Relaxed point defects in Sc4C3 (I-43d)

Each is one defect in a periodic cell, named by the atoms that it adds and removes. Nearby atoms may have rearranged, and its site needn't be the most stable one. Unless it was free, the lattice is the bulk crystal's, which may come from another functional.

One C vacancy (C47Sc64, charge +3, atomic moments summing to 0.6 μB), relaxed in r2SCAN:
111
Lattice="7.2031 7.2031 -7.2031 7.2031 7.2031 7.2031 7.2031 -7.2031 -7.2031" pbc="T T T"
C 14.44 1.771 -11.72
C 12.589 -0.914 -10.795
C 10.801 1.807 -9.908
Sc 12.961 1.438 -9.359
Sc 15.847 2.141 -9.37
C 13.508 3.602 -9.005
Sc 12.951 -1.451 -8.634
Sc 15.84 5.029 -8.65
Sc 8.643 5.062 -8.638
Sc 12.956 5.76 -8.644
C 10.79 -1.815 -8.082
C 18.004 5.397 -8.1
C 10.796 5.433 -7.975
Sc 10.442 0.358 -7.567
Sc 11.173 3.23 -7.56
C 9.017 -4.638 -7.168
C 12.599 0.905 -7.208
C 9.002 2.728 -7.181
C 16.222 2.677 -7.211
Sc 7.518 -6.8 -6.865
Sc 7.552 0.367 -6.851
Sc 6.85 -3.958 -6.841
Sc 14.759 0.361 -6.845
Sc 14.053 3.233 -6.849
C 7.207 -1.798 -6.327
C 7.238 5.432 -6.287
C 14.42 5.401 -6.315
Sc 9.367 -2.126 -5.769
Sc 12.243 -1.438 -5.758
Sc 9.359 4.962 -5.811
Sc 16.573 5.046 -5.765
Sc 12.285 5.742 -5.803
Sc 19.441 5.764 -5.761
C 9.924 0 -5.402
C 11.729 3.596 -5.406
C 17.119 7.203 -5.402
Sc 9.359 -4.962 -4.994
Sc 5.046 1.444 -5.04
Sc 12.242 1.438 -5.047
Sc 9.366 2.126 -5.036
Sc 19.44 8.643 -5.044
Sc 12.284 8.664 -5.002
Sc 16.572 9.36 -5.04
C 7.207 1.798 -4.478
C 14.412 1.795 -4.503
C 14.419 9.005 -4.489
Sc 6.834 -3.252 -3.961
Sc 7.552 -0.367 -3.955
Sc 6.85 3.958 -3.964
Sc 14.046 3.95 -3.971
Sc 14.767 6.839 -3.96
Sc 7.518 6.799 -3.94
C 9.002 -2.729 -3.624
C 5.4 -0.925 -3.596
C 12.599 -0.906 -3.597
C 16.21 4.504 -3.607
C 9.017 4.637 -3.637
C 12.569 6.311 -3.624
Sc 3.967 -3.249 -3.259
Sc 11.158 3.97 -3.265
Sc 11.173 -3.23 -3.246
Sc 10.442 -0.358 -3.238
Sc 3.961 3.962 -3.234
Sc 10.441 6.793 -3.155
Sc 17.636 6.847 -3.24
C 10.796 8.974 -2.83
C 3.605 1.788 -2.671
C 10.79 1.815 -2.723
Sc 5.769 1.449 -2.152
Sc 12.952 1.451 -2.171
Sc 15.831 2.16 -2.169
Sc 12.956 8.647 -2.161
Sc 15.84 9.377 -2.155
Sc 8.631 2.147 -2.147
C 8.1 -0.005 -1.794
C 6.335 3.603 -1.801
C 13.538 3.601 -1.8
C 8.104 7.2 -1.795
C 15.303 7.209 -1.808
C 13.508 10.805 -1.8
Sc 15.834 5.056 -1.455
Sc 12.96 -1.438 -1.446
Sc 8.627 5.043 -1.433
Sc 12.972 5.754 -1.45
C 10.807 5.415 -0.93
Sc 3.239 0.41 -0.446
Sc 10.433 0.356 -0.361
Sc 11.164 3.241 -0.368
Sc 3.955 3.233 -0.337
Sc 10.437 7.566 -0.333
Sc 11.17 10.452 -0.343
C 5.366 0.891 0.022
C 12.59 0.913 -0.01
C 9.007 2.699 0.005
C 12.604 8.128 -0.005
Sc 7.564 0.364 0.358
Sc 6.842 3.253 0.37
Sc 14.037 10.456 0.36
C 7.209 5.408 0.901
Sc 9.362 5.044 1.44
Sc 12.249 5.759 1.439
C 4.526 3.607 1.804
C 11.731 3.596 1.795
C 9.923 7.203 1.801
C 11.732 10.81 1.806
Sc 9.362 9.363 2.162
Sc 6.85 3.97 3.248
Sc 7.556 6.842 3.242
C 9.018 4.526 3.609
Sc 10.436 6.84 3.934
C 8.104 7.206 5.396

One interstitial C atom (C49Sc64, charge -2), relaxed in r2SCAN:
113
Lattice="7.2031 7.2031 -7.2031 7.2031 7.2031 7.2031 7.2031 -7.2031 -7.2031" pbc="T T T"
Sc 14.696 0.299 -14.045
C 14.29 1.869 -11.591
C 12.56 -0.97 -10.811
Sc 11.158 -3.239 -10.448
Sc 10.448 -0.356 -10.444
C 10.807 1.816 -9.919
Sc 12.965 1.485 -9.368
Sc 15.839 2.142 -9.368
C 13.511 3.632 -8.976
Sc 12.96 -1.439 -8.657
Sc 8.66 -2.168 -8.624
Sc 15.852 5.043 -8.643
C 10.816 -1.807 -8.076
C 10.801 5.416 -8.133
C 18.01 5.382 -8.087
Sc 10.448 0.36 -7.557
Sc 11.169 3.261 -7.55
C 9.01 -4.484 -7.183
C 12.604 0.92 -7.201
C 9.016 2.686 -7.205
C 16.199 2.663 -7.203
Sc 14.757 0.361 -6.853
Sc 6.846 -3.976 -6.822
Sc 7.567 0.352 -6.842
Sc 14.056 3.248 -6.835
C 7.088 5.329 -6.413
C 14.455 5.406 -6.352
C 7.205 -1.805 -6.285
Sc 12.25 -1.455 -5.763
Sc 16.57 5.04 -5.754
Sc 9.367 5.071 -5.761
Sc 19.415 5.727 -5.775
Sc 9.369 -2.173 -5.749
Sc 12.319 5.759 -5.7
C 9.917 -0.003 -5.401
C 11.731 3.598 -5.406
C 9.193 7.199 -5.403
C 10.619 7.212 -5.401
C 17.123 7.201 -5.402
Sc 9.368 2.168 -5.054
Sc 12.319 8.643 -5.106
Sc 12.249 1.45 -5.04
Sc 19.415 8.675 -5.028
Sc 9.368 9.33 -5.044
C 7.205 1.8 -4.517
C 14.41 1.796 -4.495
C 14.456 8.996 -4.449
Sc 7.566 -0.357 -3.962
Sc 6.846 3.972 -3.981
Sc 7.493 6.899 -3.962
Sc 6.839 -3.21 -3.935
Sc 14.054 3.964 -3.918
Sc 14.798 6.827 -3.93
C 9.016 -2.693 -3.598
C 5.404 -0.9 -3.594
C 12.604 -0.925 -3.602
C 9.011 4.481 -3.621
C 16.209 4.524 -3.586
C 12.719 6.183 -3.532
Sc 11.168 3.97 -3.256
Sc 10.441 6.848 -3.275
Sc 11.169 11.14 -3.253
Sc 3.944 -3.217 -3.236
Sc 10.448 -0.364 -3.246
Sc 3.241 -0.349 -3.228
C 3.595 1.806 -2.694
C 10.816 1.802 -2.727
C 10.801 8.986 -2.66
Sc 5.772 1.468 -2.189
Sc 8.66 2.164 -2.179
Sc 12.968 8.626 -2.172
Sc 15.852 9.359 -2.161
Sc 12.96 1.435 -2.146
Sc 15.842 2.148 -2.134
C 8.161 -0.002 -1.83
C 6.347 3.626 -1.831
C 13.548 3.573 -1.768
C 8.07 7.195 -1.797
C 15.363 7.201 -1.771
C 13.512 10.771 -1.827
Sc 8.639 5.052 -1.467
Sc 5.764 -1.426 -1.428
Sc 12.974 5.732 -1.411
Sc 15.839 12.262 -1.435
Sc 12.964 12.917 -1.436
C 10.798 5.393 -0.902
Sc 10.448 0.352 -0.36
Sc 11.158 3.235 -0.356
Sc 10.445 7.55 -0.373
Sc 11.146 10.416 -0.366
Sc 3.237 0.354 -0.326
Sc 3.965 3.228 -0.344
C 5.519 1.014 -0.07
C 12.56 0.964 0.007
C 9.006 2.672 -0.014
C 12.608 8.098 -0.006
Sc 7.596 0.372 0.329
Sc 6.852 3.236 0.319
Sc 14.042 10.408 0.334
C 7.208 5.404 0.896
Sc 9.366 5.051 1.444
Sc 12.242 5.763 1.452
C 4.527 3.601 1.807
C 11.641 3.632 1.8
C 9.936 7.202 1.802
C 11.64 10.77 1.803
Sc 9.367 2.159 2.155
Sc 12.241 8.64 2.15
Sc 9.365 9.353 2.159
Sc 6.853 3.952 3.234
Sc 7.553 6.839 3.253
C 8.998 4.537 3.604
C 8.071 7.207 5.399
